Relaxed structures from a DFT study of the asymmetric 75° grain boundary (1 -4 2)/(-1 0 6) in L10 TiAl

They can include metastable forms and reference structures, such as a clean host or a free molecule. Learned potentials proposed many of the starting structures, and made any amorphous part.

A form of the boundary (150 Al and 150 Ti atoms), relaxed in r2SCAN:
300
Lattice="8.5173 0 0.0016 2.866 17.3446 -0.0052 -0.9702 -0.372 33.1205" pbc="T T T"
Ti 6.156 2.871 0.009
Ti 1.433 8.672 0
Al 8.518 1.364 0.339
Al 3.787 7.139 0.33
Al 7.581 12.946 0.32
Ti 6.17 5.621 0.641
Ti 9.948 11.432 0.642
Ti 5.205 17.197 0.659
Al 8.512 4.08 0.987
Al 3.785 9.889 0.974
Al 7.583 15.684 0.96
Ti 2.377 2.565 1.311
Ti 6.153 8.372 1.278
Ti 9.946 14.167 1.275
Al 4.721 1.056 1.629
Al 8.528 6.831 1.594
Al 3.786 12.642 1.612
Ti 6.159 11.119 1.944
Ti 2.336 5.296 1.951
Ti 9.949 16.888 1.952
Al 4.732 3.784 2.262
Al 8.523 9.609 2.253
Al 3.768 15.386 2.283
Ti 7.053 2.257 2.628
Ti 2.369 8.046 2.618
Ti 6.129 13.863 2.581
Al 4.724 6.546 2.901
Al 8.503 12.34 2.904
Al 0.906 0.767 2.968
Ti 2.345 10.809 3.217
Ti 6.131 16.589 3.229
Ti 7.099 4.985 3.258
Al 4.736 9.256 3.53
Al 0.901 3.484 3.61
Al 8.511 15.083 3.56
Ti 7.109 7.776 3.771
Ti 3.298 1.956 3.943
Ti 2.349 13.563 3.876
Al 0.927 6.191 4.198
Al 4.71 12.057 4.216
Al 5.638 0.495 4.268
Ti 3.302 4.734 4.449
Ti 7.07 10.502 4.591
Ti 10.835 16.298 4.612
Al 5.632 3.179 4.899
Al 9.45 9.011 4.87
Al 4.659 14.811 4.868
Ti 7.042 13.264 5.127
Ti 7.99 1.693 5.252
Al 5.664 5.966 5.379
Ti 3.313 7.372 5.393
Al 9.439 11.724 5.451
Al 1.834 0.175 5.576
Ti 3.38 10.179 5.675
Ti 7.067 16.082 5.781
Al 5.672 8.642 6.044
Al 1.879 3.017 6.091
Ti 7.813 4.426 6.142
Ti 7.965 7.186 6.224
Al 9.423 14.461 6.172
Ti 3.231 12.971 6.565
Ti 4.144 1.502 6.751
Al 1.65 5.553 6.784
Al 6.55 -0.028 6.905
Al 5.604 11.395 6.873
Ti 4.163 4.429 6.977
Al 5.645 14.266 7.227
Al 1.709 8.325 7.355
Ti 3.164 15.872 7.47
Al 6.509 2.497 7.558
Ti 7.993 12.513 7.644
Al 0.674 1.477 7.716
Ti 7.752 9.601 7.653
Al 1.867 10.888 7.77
Ti 5.79 6.619 8.136
Ti 4.215 9.266 8.142
Al 5.743 16.838 8.107
Ti 8.086 15.521 8.305
Ti 3.081 6.522 8.751
Ti 8.423 6.704 8.762
Al 9.946 13.714 8.93
Ti 2.383 3.729 8.965
Ti 8.131 3.846 9.25
Al 3.928 13.932 9.256
Ti 5.207 3.918 9.377
Al 6.555 13.797 9.492
Ti 4.945 0.947 9.681
Al 6.426 11.154 9.654
Al 3.623 11.309 9.818
Ti 7.772 1.066 9.906
Al 9.194 11.277 9.909
Ti 2.131 1.17 10.024
Ti 1.277 8.589 10.065
Al 6.737 8.491 10.175
Al 3.992 8.304 10.531
Ti 10.751 15.726 10.626
Ti 5.277 15.811 10.689
Al 1.152 5.686 10.901
Al 6.718 5.745 10.865
Al 8.032 15.832 10.902
Al 3.907 5.614 11.083
Ti 8.106 13.149 11.391
Ti 5.153 12.963 11.514
Ti 2.381 13.054 11.522
Al 3.745 2.934 11.559
Al 6.587 2.942 11.557
Al 0.895 2.998 11.57
Ti 5.187 10.221 11.999
Ti 2.306 10.255 11.996
Ti 7.996 10.282 12.021
Al 0.835 0.242 12.252
Al 3.724 0.295 12.286
Al 6.551 0.305 12.3
Ti 8.174 7.553 12.461
Ti 2.478 7.489 12.582
Ti 5.362 7.508 12.708
Al 3.787 14.908 12.972
Al 6.605 14.871 13.02
Al 9.477 14.908 13.019
Ti 5.253 4.747 13.208
Ti 8.087 4.827 13.216
Ti 2.385 4.786 13.334
Al 3.766 12.061 13.683
Al 6.635 12.098 13.657
Al 9.438 12.096 13.661
Ti 2.303 2.084 13.856
Ti 7.993 2.111 13.911
Ti 5.159 2.078 13.958
Al 3.796 9.341 14.277
Al 6.669 9.356 14.287
Al 9.468 9.352 14.265
Ti 2.364 16.717 14.577
Ti 5.203 16.708 14.574
Ti 8.05 16.726 14.641
Al 3.837 6.617 14.914
Al 6.689 6.629 14.917
Al 0.967 6.652 14.892
Ti 2.374 13.937 15.248
Ti 8.056 13.962 15.223
Ti 5.212 13.937 15.265
Al 0.941 3.907 15.568
Al 3.789 3.904 15.576
Al 6.628 3.929 15.563
Ti 2.36 11.188 15.93
Ti 5.189 11.192 15.891
Ti 8.032 11.208 15.932
Al 0.929 1.19 16.223
Al 3.759 1.191 16.231
Al 6.623 1.185 16.237
Ti 2.357 8.474 16.54
Ti 5.21 8.481 16.56
Ti 8.063 8.488 16.58
Al 3.796 15.777 16.883
Al 6.66 15.77 16.889
Al 9.49 15.771 16.897
Ti 2.388 5.754 17.189
Ti 5.23 5.77 17.23
Ti 8.059 5.774 17.191
Al 6.631 13.058 17.544
Al 3.791 13.033 17.558
Al 9.479 13.054 17.553
Ti 2.363 3 17.897
Ti 5.208 3.025 17.855
Ti 8.045 3.024 17.873
Al 3.73 10.333 18.204
Al 6.583 10.345 18.206
Al 9.453 10.31 18.228
Ti -0.462 0.245 18.542
Ti 2.369 0.236 18.479
Ti 5.216 0.254 18.547
Al 3.751 7.605 18.834
Al 6.624 7.621 18.843
Al 0.952 7.61 18.855
Ti 2.427 14.851 19.21
Ti 5.26 14.884 19.163
Ti 8.116 14.878 19.264
Al 6.653 4.9 19.437
Al 0.981 4.866 19.459
Al 3.785 4.864 19.464
Ti 8.035 12.175 19.786
Ti 2.332 12.135 19.904
Ti 5.166 12.215 19.912
Al 0.942 2.054 20.101
Al 3.814 2.091 20.101
Al 6.632 2.054 20.148
Ti 5.058 9.454 20.412
Ti 7.942 9.473 20.538
Ti 2.245 9.409 20.659
Al 3.869 16.656 20.821
Al 6.695 16.666 20.834
Al 9.585 16.72 20.869
Ti 2.423 6.68 21.1
Ti 5.232 6.74 21.121
Ti 8.114 6.706 21.125
Ti 8.039 3.907 21.598
Ti 5.267 3.999 21.607
Al 3.832 14.02 21.564
Al 6.675 14.028 21.562
Al 9.525 13.963 21.551
Ti 2.314 3.813 21.729
Al 6.513 11.347 22.038
Al 2.388 1.129 22.218
Al 9.268 11.276 22.219
Al 3.701 11.217 22.255
Ti 5.142 1.151 22.432
Ti -0.331 1.236 22.495
Al 6.428 8.657 22.589
Al 3.683 8.471 22.946
Ti 9.142 8.372 23.055
Ti 8.288 15.791 23.096
Al 1.226 5.685 23.212
Ti 2.648 15.896 23.214
Al 6.796 5.653 23.303
Ti 5.475 16.014 23.439
Al 3.994 5.807 23.466
Al 3.864 3.165 23.628
Ti 5.213 13.043 23.743
Al 6.492 3.03 23.865
Ti 2.288 13.116 23.87
Al 0.474 3.248 24.19
Ti 8.036 13.233 24.155
Ti 1.997 10.258 24.359
Ti 7.338 10.44 24.369
Ti 2.334 1.441 24.815
Al 4.676 0.124 25.013
Ti 6.204 7.695 24.979
Ti 4.629 10.342 24.985
Al 8.552 6.073 25.351
Al 9.745 15.484 25.405
Ti 2.427 4.449 25.477
Ti 2.667 7.361 25.468
Al 3.911 14.464 25.563
Ti 7.256 1.09 25.65
Al 8.71 8.637 25.766
Al 4.775 2.696 25.894
Ti 6.256 12.533 26.143
Al 4.815 5.567 26.248
Al 3.87 16.989 26.215
Al 8.77 11.409 26.336
Ti 6.275 15.46 26.37
Ti 7.189 3.991 26.556
Al 0.997 2.5 26.949
Ti 2.455 9.775 26.897
Ti 2.607 12.536 26.978
Al 8.54 13.944 27.029
Al 4.747 8.319 27.076
Ti 3.352 0.88 27.34
Ti 7.039 6.783 27.445
Al 8.586 16.787 27.544
Al 0.981 5.238 27.669
Ti 7.107 9.59 27.728
Al 4.755 10.996 27.741
Ti 2.429 15.269 27.869
Ti 3.378 3.698 27.994
Al 4.787 13.783 28.222
Al 5.761 2.15 28.253
Al 0.969 7.951 28.251
Ti -0.415 0.664 28.508
Ti 3.35 6.46 28.53
Ti 7.118 12.228 28.672
Al 5.709 4.905 28.905
Al 9.492 10.771 28.922
Al 4.782 16.467 28.852
Ti 8.07 3.398 29.245
Ti 7.121 15.006 29.178
Ti 3.311 9.186 29.349
Al 9.518 13.478 29.511
Al 1.909 1.879 29.561
Al 5.684 7.706 29.59
Ti 4.289 0.372 29.891
Ti 8.075 6.153 29.904
Ti 3.321 11.976 29.862
Al 1.916 4.622 30.216
Al 5.695 10.416 30.22
Al 9.513 16.195 30.152
Ti 4.291 3.098 30.54
Ti 8.051 8.916 30.502
Ti 3.366 14.704 30.493
Al 6.652 1.576 30.838
Al 1.897 7.353 30.868
Al 5.687 13.177 30.859
Ti 0.471 0.074 31.168
Ti 4.26 5.843 31.177
Ti 8.083 11.666 31.169
Al 6.633 4.32 31.508
Al 1.892 10.131 31.526
Al 5.698 15.906 31.491
Ti 0.473 2.794 31.845
Ti 4.266 8.59 31.843
Ti 8.042 14.397 31.809
Al 6.634 7.073 32.146
Al 1.907 12.882 32.134
Al 2.837 1.278 32.161
Ti 5.215 -0.236 32.461
Ti 0.472 5.53 32.479
Ti 4.25 11.341 32.48
Al 2.839 4.016 32.8
Al 6.632 9.823 32.79
Al 1.902 15.598 32.781
Ti 4.263 14.091 33.111

A form of the boundary (144 Al and 144 Ti atoms), relaxed in r2SCAN:
288
Lattice="8.5173 0 0.0081 2.866 17.3446 -0.004 3.2035 4.6272 31.8083" pbc="T T T"
Al 0 0 0
Al 3.822 5.764 0.006
Ti 6.176 4.269 0.309
Ti 9.93 10.046 0.322
Ti 5.235 15.816 0.313
Al 8.524 2.718 0.634
Al 7.576 14.285 0.646
Al 3.791 8.513 0.655
Ti 6.155 7.009 0.944
Ti 2.366 1.216 0.953
Ti 9.959 12.782 0.957
Al 8.539 5.49 1.274
Al 3.781 11.25 1.303
Al 7.588 17.028 1.281
Ti 6.166 9.732 1.645
Ti 9.919 15.508 1.63
Ti 2.346 3.951 1.662
Al 8.516 8.248 1.939
Al 3.786 14.01 1.94
Al 4.728 2.483 1.954
Ti 7.07 0.885 2.308
Ti 2.342 6.687 2.31
Ti 6.104 12.47 2.274
Al 4.713 5.184 2.6
Al 8.499 10.965 2.605
Al 3.784 16.755 2.605
Ti 7.133 3.658 2.831
Ti 2.341 9.445 2.9
Ti 6.147 15.202 2.946
Al 0.926 2.094 3.214
Al 4.724 7.876 3.242
Al 8.484 13.698 3.257
Ti 3.345 0.647 3.455
Ti 7.144 6.439 3.475
Ti 2.378 12.19 3.556
Al 4.71 10.701 3.916
Al 8.488 16.382 3.879
Al 9.465 4.871 3.981
Ti 10.85 14.953 4.154
Ti 7.032 9.129 4.343
Ti 3.258 3.362 4.447
Al 5.637 1.868 4.512
Al 9.438 7.689 4.51
Al 4.679 13.406 4.559
Ti 7.033 11.911 4.852
Al 5.761 4.613 4.961
Ti 3.231 6.026 5.094
Al 4.69 16.192 5.103
Al 9.447 10.358 5.167
Ti 10.71 17.564 5.238
Ti 8.024 2.999 5.35
Ti 3.372 8.893 5.4
Al 1.791 1.456 5.653
Al 5.62 7.21 5.839
Al 9.437 13.162 5.752
Ti 6.851 14.601 5.822
Ti 7.051 17.376 5.912
Ti 8.003 5.977 6.065
Ti 3.186 11.722 6.389
Al 9.182 15.645 6.478
Al 5.65 10.176 6.602
Ti 3.199 14.618 6.68
Ti 1.611 4.166 6.993
Al 10.23 7.252 6.98
Ti 4.548 4.417 7.246
Al 5.616 12.632 7.164
Al 6.105 1.485 7.295
Ti 8.166 11.485 7.306
Ti 7.758 8.597 7.402
Al 7.307 4.049 7.613
Al 10.388 9.735 7.584
Al 8.769 1.657 7.67
Al 3.365 1.846 7.681
Ti 4.196 8.308 7.834
Ti 4.772 16.671 7.983
Ti 7.465 16.632 8.44
Ti 10.45 16.598 8.515
Al 6.032 6.368 8.61
Ti 10.08 13.662 8.628
Al 3.055 6.112 8.819
Al 8.707 6.196 8.772
Ti 7.32 13.733 8.927
Ti 4.356 13.902 9.052
Ti 4.184 10.94 9.236
Ti 7.034 10.824 9.486
Al 3.046 3.614 9.565
Al 5.826 3.565 9.6
Al 8.846 3.582 9.662
Ti 9.887 11.082 9.704
Ti 10.188 8.253 9.995
Al 8.852 18.272 10.142
Al 5.957 18.266 10.197
Al 11.733 18.26 10.225
Ti 7.314 8.121 10.327
Ti 4.488 8.211 10.372
Al 8.802 15.505 10.638
Al 5.917 15.585 10.617
Al 11.59 15.543 10.721
Ti 4.521 5.483 10.997
Ti 7.32 5.456 11.107
Ti 10.154 5.517 11.064
Al 5.799 12.765 11.191
Al 8.618 12.828 11.246
Al 11.479 12.811 11.211
Ti 1.677 2.73 11.845
Ti 4.509 2.738 11.802
Ti 7.33 2.725 11.792
Al 2.986 10.084 11.834
Al 8.662 10.039 11.883
Al 5.818 10.084 11.874
Ti 10.214 17.287 12.343
Ti 7.366 17.303 12.355
Ti 4.544 17.317 12.463
Al 5.894 7.344 12.608
Al 3.029 7.38 12.571
Al 8.759 7.376 12.581
Ti 4.443 14.572 12.87
Ti 7.292 14.584 12.926
Ti 10.12 14.594 13.029
Al 3.077 4.627 13.308
Al 5.891 4.608 13.32
Al 8.744 4.6 13.322
Ti 10.09 11.869 13.482
Ti 4.425 11.89 13.597
Ti 7.243 11.877 13.555
Al 8.767 19.14 14.01
Al 11.589 19.146 14.02
Al 5.944 19.154 14.023
Ti 4.455 9.182 14.151
Ti 7.311 9.176 14.19
Ti 10.148 9.202 14.265
Al 8.728 16.403 14.646
Al 5.906 16.379 14.66
Al 11.584 16.384 14.657
Ti 10.159 6.475 14.832
Ti 4.476 6.48 14.906
Ti 7.325 6.453 14.867
Al 5.871 13.687 15.262
Al 8.705 13.662 15.272
Al 11.547 13.667 15.27
Ti 4.47 3.704 15.538
Ti 7.294 3.694 15.549
Ti 10.141 3.71 15.549
Al 3.05 10.98 15.904
Al 5.892 10.967 15.903
Al 8.725 10.992 15.904
Ti 4.476 18.249 16.258
Ti 7.323 18.266 16.258
Ti 10.147 18.256 16.269
Al 3.07 8.293 16.537
Al 5.912 8.297 16.535
Al 8.747 8.272 16.545
Ti 7.292 15.506 16.94
Ti 10.141 15.48 16.901
Ti 4.458 15.484 16.975
Al 8.711 5.58 17.147
Al 3.033 5.576 17.15
Al 5.889 5.556 17.161
Ti 4.469 12.758 17.542
Ti 7.306 12.784 17.617
Ti 10.162 12.777 17.656
Al 3.028 2.813 17.787
Al 5.85 2.819 17.797
Al 8.673 2.806 17.784
Ti 10.192 10.07 18.21
Ti 4.527 10.091 18.325
Ti 7.374 10.082 18.252
Al 11.541 17.333 18.5
Al 5.873 17.36 18.486
Al 8.727 17.352 18.487
Ti 4.497 7.365 18.778
Ti 7.325 7.375 18.881
Ti 10.174 7.387 18.937
Al 5.858 14.584 19.226
Al 8.723 14.616 19.199
Al 11.588 14.58 19.236
Ti 10.073 4.643 19.344
Ti 4.403 4.673 19.464
Ti 7.251 4.657 19.452
Al 5.955 11.92 19.924
Al 8.799 11.875 19.934
Al 11.632 11.875 19.973
Ti 7.287 19.235 20.015
Ti 10.108 19.221 20.005
Ti 12.94 19.229 19.962
Al 3.138 9.148 20.596
Al 5.999 9.131 20.561
Al 8.818 9.195 20.616
Ti 4.463 16.442 20.743
Ti 7.297 16.504 20.7
Ti 10.096 16.476 20.81
Al 3.027 6.416 21.086
Al 8.7 6.375 21.19
Al 5.815 6.454 21.169
Ti 10.13 13.749 21.435
Ti 7.303 13.838 21.48
Al 2.884 3.7 21.582
Al 8.66 3.693 21.61
Al 5.765 3.688 21.665
Ti 4.429 13.706 21.812
Ti 4.73 10.878 22.103
Al 5.771 18.377 22.146
Al 11.571 18.345 22.242
Al 8.791 18.395 22.208
Ti 7.583 11.136 22.321
Ti 10.433 11.019 22.571
Ti 10.262 8.057 22.755
Ti 7.298 8.226 22.88
Al 5.911 15.763 23.035
Al 11.562 15.848 22.988
Ti 4.537 8.297 23.179
Al 8.585 15.591 23.197
Ti 4.167 5.361 23.292
Ti 7.152 5.328 23.367
Ti 9.845 5.289 23.824
Ti 10.422 13.651 23.973
Al 11.252 20.114 24.126
Al 5.848 20.302 24.137
Al 4.229 12.225 24.223
Al 7.31 17.911 24.194
Ti 6.859 13.362 24.405
Ti 6.451 10.474 24.501
Al 8.512 20.475 24.512
Al 9.001 9.327 24.643
Ti 10.07 17.542 24.561
Al 4.387 14.707 24.827
Ti 13.006 17.794 24.814
Ti 11.418 7.341 25.128
Al 8.967 11.784 25.205
Al 5.435 6.315 25.329
Ti 11.431 10.238 25.418
Ti 6.614 15.982 25.743
Ti 7.566 4.583 25.895
Ti 7.767 7.358 25.985
Al 8.997 14.75 25.968
Al 5.18 8.797 26.055
Al 12.826 20.503 26.154
Ti 11.245 13.066 26.407
Ti 6.593 18.96 26.457
Ti 3.907 4.395 26.569
Al 5.17 11.601 26.64
Al 9.927 5.767 26.704
Ti 11.386 15.933 26.713
Al 8.856 17.347 26.846
Ti 7.585 10.049 26.955
Al 9.938 8.554 27.248
Al 5.179 14.271 27.297
Al 8.98 20.091 27.295
Ti 11.359 18.598 27.361
Ti 7.585 12.83 27.464
Ti 3.767 7.006 27.653
Al 5.152 17.089 27.826
Al 6.129 5.577 27.928
Al 9.907 11.258 27.891
Ti 12.239 9.77 28.251
Ti 7.473 15.52 28.332
Ti 11.272 21.313 28.352
Al 6.133 8.261 28.55
Al 9.893 14.083 28.565
Al 13.691 19.866 28.593
Ti 8.47 6.757 28.861
Ti 12.276 12.514 28.907
Ti 7.484 18.301 28.976
Al 10.833 5.205 29.202
Al 6.118 10.995 29.202
Al 9.905 16.776 29.207
Ti 8.513 9.489 29.533
Ti 12.275 15.272 29.497
Ti 7.548 21.074 29.499
Al 10.831 7.949 29.867
Al 6.102 13.712 29.868
Al 9.889 19.477 29.853
Ti 12.271 18.008 30.145
Ti 4.698 6.451 30.177
Ti 8.452 12.227 30.162
Al 7.029 4.931 30.526
Al 10.836 10.71 30.504
Al 6.078 16.47 30.533
Ti 4.659 9.178 30.85
Ti 8.462 14.95 30.863
Ti 12.251 20.743 30.854
Al 7.042 7.675 31.161
Al 10.826 13.447 31.153
Al 6.093 19.241 31.173
Ti 9.382 6.143 31.494
Ti 4.687 11.914 31.485
Ti 8.441 17.691 31.498
Al 10.795 16.195 31.801

A form of the boundary (150 Al and 150 Ti atoms), relaxed in r2SCAN:
300
Lattice="8.5173 0 0.0054 2.866 17.3446 -0.0072 -0.9105 -0.3746 33.1117" pbc="T T T"
Ti 6.155 2.879 0.002
Ti 1.433 8.672 0
Ti 5.249 14.449 -0.001
Al 8.517 1.365 0.332
Al 3.787 7.14 0.33
Al 7.585 12.946 0.327
Ti 6.159 5.618 0.649
Ti 9.946 11.431 0.645
Ti 5.202 17.19 0.655
Al 8.511 4.09 0.983
Al 3.786 9.89 0.972
Al 7.589 15.683 0.966
Ti 2.366 2.567 1.3
Ti 6.152 8.367 1.277
Ti 9.953 14.166 1.283
Al 4.719 1.054 1.619
Al 8.528 6.823 1.591
Al 3.789 12.641 1.615
Ti 2.348 5.3 1.939
Ti 6.158 11.118 1.945
Ti 9.961 16.887 1.96
Al 4.721 3.794 2.268
Al 8.519 9.609 2.25
Al 3.772 15.385 2.294
Ti 7.049 2.263 2.605
Ti 2.361 8.045 2.619
Ti 6.128 13.865 2.588
Al 4.713 6.532 2.919
Al 8.506 12.339 2.907
Al 0.912 0.761 2.962
Ti 2.349 10.809 3.212
Ti 6.137 16.59 3.238
Ti 7.084 4.977 3.28
Al 4.736 9.252 3.524
Al 0.906 3.487 3.595
Al 8.521 15.078 3.555
Ti 7.112 7.773 3.761
Ti 3.311 1.962 3.893
Ti 2.36 13.567 3.886
Al 0.93 6.183 4.194
Al 4.716 12.058 4.218
Al 5.635 0.513 4.256
Ti 3.277 4.707 4.48
Ti 7.065 10.497 4.592
Ti 10.823 16.304 4.649
Al 5.605 3.212 4.916
Al 9.444 9.003 4.863
Al 4.675 14.818 4.877
Ti 7.055 13.261 5.135
Ti 7.933 1.715 5.225
Al 5.678 5.953 5.403
Ti 3.306 7.377 5.387
Al 9.44 11.716 5.449
Al 1.865 0.17 5.545
Ti 3.378 10.176 5.661
Ti 7.142 16.085 5.757
Al 5.672 8.636 6.034
Al 1.85 2.991 6.088
Ti 7.907 4.387 6.082
Ti 7.951 7.182 6.222
Al 9.424 14.436 6.187
Ti 3.238 12.963 6.572
Ti 4.117 1.633 6.764
Al 1.634 5.572 6.788
Al 5.602 11.379 6.883
Al 6.586 -0.002 6.992
Al 4.158 4.608 7.033
Al 5.656 14.282 7.232
Al 1.688 8.32 7.337
Ti 3.143 15.751 7.483
Al 6.586 2.488 7.574
Ti 7.992 12.484 7.645
Ti 0.6 1.342 7.669
Ti 7.736 9.564 7.672
Al 1.871 10.879 7.769
Al 5.713 16.893 8.023
Ti 4.178 9.217 8.102
Ti 5.776 6.721 8.192
Ti 8.032 15.502 8.29
Ti 2.987 6.562 8.815
Ti 8.447 6.71 8.766
Al 9.931 13.72 8.935
Ti 2.418 3.698 8.963
Ti 8.19 3.844 9.211
Al 3.932 13.871 9.263
Ti 5.247 3.895 9.371
Al 6.565 13.755 9.49
Ti 5.019 0.957 9.67
Al 6.442 11.134 9.67
Al 3.639 11.256 9.834
Ti 7.846 1.077 9.88
Al 9.216 11.277 9.917
Ti 2.221 1.197 10.014
Ti 1.314 8.601 10.06
Al 6.787 8.482 10.21
Al 4.039 8.309 10.522
Ti 10.795 15.705 10.596
Ti 5.311 15.809 10.627
Al 1.174 5.677 10.918
Al 6.76 5.733 10.861
Al 8.069 15.828 10.886
Al 3.962 5.609 11.062
Ti 8.123 13.143 11.395
Al 6.646 2.944 11.546
Ti 2.396 13.038 11.527
Ti 5.169 12.953 11.515
Al 3.797 2.935 11.552
Al 0.949 3 11.563
Ti 2.33 10.246 12.014
Ti 5.214 10.218 12.021
Ti 8.021 10.277 12.024
Al 0.889 0.237 12.239
Al 3.767 0.287 12.276
Al 6.604 0.297 12.283
Ti 8.209 7.545 12.494
Ti 2.519 7.481 12.563
Ti 5.396 7.504 12.705
Al 3.818 14.911 12.952
Al 6.628 14.875 13.001
Al 9.508 14.907 13.008
Ti 5.301 4.741 13.193
Ti 8.135 4.818 13.226
Ti 2.434 4.785 13.334
Al 3.789 12.057 13.685
Al 6.661 12.097 13.656
Al 9.459 12.093 13.664
Ti 2.361 2.082 13.859
Ti 5.214 2.07 13.945
Ti 8.045 2.104 13.91
Al 3.824 9.33 14.281
Al 9.503 9.346 14.269
Al 6.698 9.352 14.289
Ti 2.402 16.716 14.56
Ti 5.239 16.707 14.57
Ti 8.085 16.722 14.628
Al 1.015 6.647 14.892
Al 3.878 6.612 14.911
Al 6.727 6.619 14.914
Ti 2.401 13.939 15.24
Ti 8.08 13.963 15.22
Ti 5.236 13.937 15.252
Al 0.989 3.899 15.567
Al 3.843 3.897 15.573
Al 6.673 3.921 15.561
Ti 2.388 11.186 15.926
Ti 5.217 11.188 15.882
Ti 8.058 11.207 15.932
Al 0.972 1.182 16.222
Al 3.805 1.185 16.227
Al 6.666 1.178 16.233
Ti 2.395 8.473 16.551
Ti 5.247 8.476 16.556
Ti 8.099 8.48 16.562
Al 3.828 15.774 16.88
Al 6.689 15.768 16.885
Al 9.522 15.771 16.89
Ti 2.435 5.746 17.18
Ti 5.276 5.765 17.23
Ti 8.106 5.767 17.186
Al 6.651 13.056 17.539
Al 9.505 13.054 17.545
Al 3.821 13.032 17.551
Ti 2.414 2.99 17.893
Ti 5.258 3.015 17.86
Ti 8.093 3.014 17.872
Al 3.767 10.334 18.198
Al 6.615 10.341 18.201
Al 9.478 10.306 18.22
Ti -0.425 0.237 18.546
Ti 2.409 0.231 18.484
Ti 5.255 0.246 18.542
Al 0.991 7.607 18.843
Al 3.795 7.601 18.823
Al 6.67 7.623 18.831
Ti 2.449 14.848 19.202
Ti 5.28 14.883 19.168
Ti 8.133 14.871 19.253
Al 1.034 4.86 19.448
Al 6.704 4.896 19.427
Al 3.832 4.856 19.456
Ti 8.06 12.168 19.778
Ti 2.359 12.135 19.886
Ti 5.192 12.212 19.919
Al 0.986 2.045 20.104
Al 3.866 2.078 20.111
Al 6.676 2.042 20.16
Ti 5.098 9.449 20.408
Ti 7.974 9.472 20.549
Ti 2.285 9.408 20.618
Al 3.889 16.655 20.829
Al 6.727 16.666 20.836
Al 9.604 16.715 20.873
Ti 2.473 6.676 21.088
Ti 5.28 6.735 21.091
Ti 8.164 6.706 21.098
Al 9.545 13.953 21.549
Ti 8.098 3.914 21.585
Ti 5.325 4 21.597
Al 3.847 14.009 21.566
Al 6.697 14.018 21.56
Ti 2.371 3.809 21.717
Al 6.531 11.343 22.05
Al 2.424 1.125 22.226
Al 9.32 11.276 22.194
Al 3.733 11.219 22.251
Ti 5.183 1.144 22.485
Ti -0.302 1.247 22.516
Al 6.455 8.643 22.591
Al 3.707 8.47 22.902
Ti 9.18 8.352 23.053
Ti 8.272 15.756 23.098
Al 1.278 5.676 23.195
Ti 2.648 15.875 23.232
Al 6.855 5.697 23.278
Al 4.052 5.819 23.442
Ti 5.475 15.996 23.443
Al 3.929 3.197 23.622
Ti 5.246 13.058 23.742
Al 6.562 3.082 23.849
Ti 2.304 13.109 23.901
Ti 8.076 13.255 24.149
Al 0.563 3.233 24.177
Ti 2.047 10.243 24.347
Ti 7.506 10.391 24.297
Ti 2.462 1.45 24.822
Ti 4.717 10.232 24.92
Ti 6.316 7.735 25.01
Al 4.78 0.06 25.089
Al 8.623 6.074 25.343
Ti 2.758 7.389 25.441
Ti 9.894 15.611 25.443
Ti 2.502 4.469 25.467
Al 3.908 14.464 25.538
Ti 7.35 1.202 25.629
Al 8.805 8.632 25.775
Al 4.838 2.671 25.88
Al 6.335 12.344 26.079
Al 3.908 16.955 26.12
Al 4.891 5.574 26.229
Al 8.86 11.381 26.324
Ti 6.377 15.32 26.348
Ti 7.256 3.989 26.54
Al 1.069 2.516 26.925
Ti 2.543 9.771 26.89
Ti 2.587 12.565 27.03
Al 8.643 13.961 27.024
Al 4.822 8.316 27.078
Ti 3.351 0.868 27.356
Ti 7.116 6.776 27.451
Al 8.628 16.783 27.567
Al 1.053 5.237 27.663
Ti 7.187 9.576 27.726
Al 4.815 11 27.709
Ti 2.56 15.238 27.887
Ti 3.438 3.691 27.977
Al 5.819 2.135 28.235
Al 1.05 7.95 28.249
Al 4.889 13.741 28.196
Ti -0.329 0.649 28.463
Ti 3.429 6.455 28.52
Ti 7.217 12.246 28.633
Al 5.778 4.895 28.894
Al 1.047 10.769 28.913
Al 4.859 16.44 28.856
Ti 8.134 3.386 29.226
Ti 7.182 14.991 29.219
Ti 3.382 9.18 29.351
Al 9.588 13.466 29.517
Al 1.972 1.875 29.557
Al 5.758 7.701 29.588
Ti 3.41 11.975 29.832
Ti 4.356 0.363 29.874
Ti 8.145 6.144 29.9
Al 9.582 16.192 30.15
Al 1.988 4.614 30.205
Al 5.781 10.421 30.193
Ti 4.366 3.088 30.524
Ti 8.132 8.908 30.493
Ti 3.445 14.69 30.507
Al 6.722 1.567 30.818
Al 5.773 13.159 30.844
Al 1.974 7.344 30.862
Ti 0.532 0.065 31.152
Ti 4.336 5.835 31.167
Ti 8.146 11.653 31.173
Al 6.704 4.312 31.497
Al 1.966 10.13 31.521
Al 5.774 15.899 31.493
Ti 0.541 2.786 31.829
Ti 4.341 8.586 31.835
Ti 8.128 14.386 31.812
Al 2.905 1.27 32.146
Al 6.708 7.063 32.14
Al 1.983 12.863 32.129
Ti 5.292 -0.237 32.457
Ti 0.548 5.521 32.467
Ti 4.335 11.335 32.463
Al 2.909 4.006 32.785
Al 6.707 9.813 32.782
Al 1.977 15.588 32.78
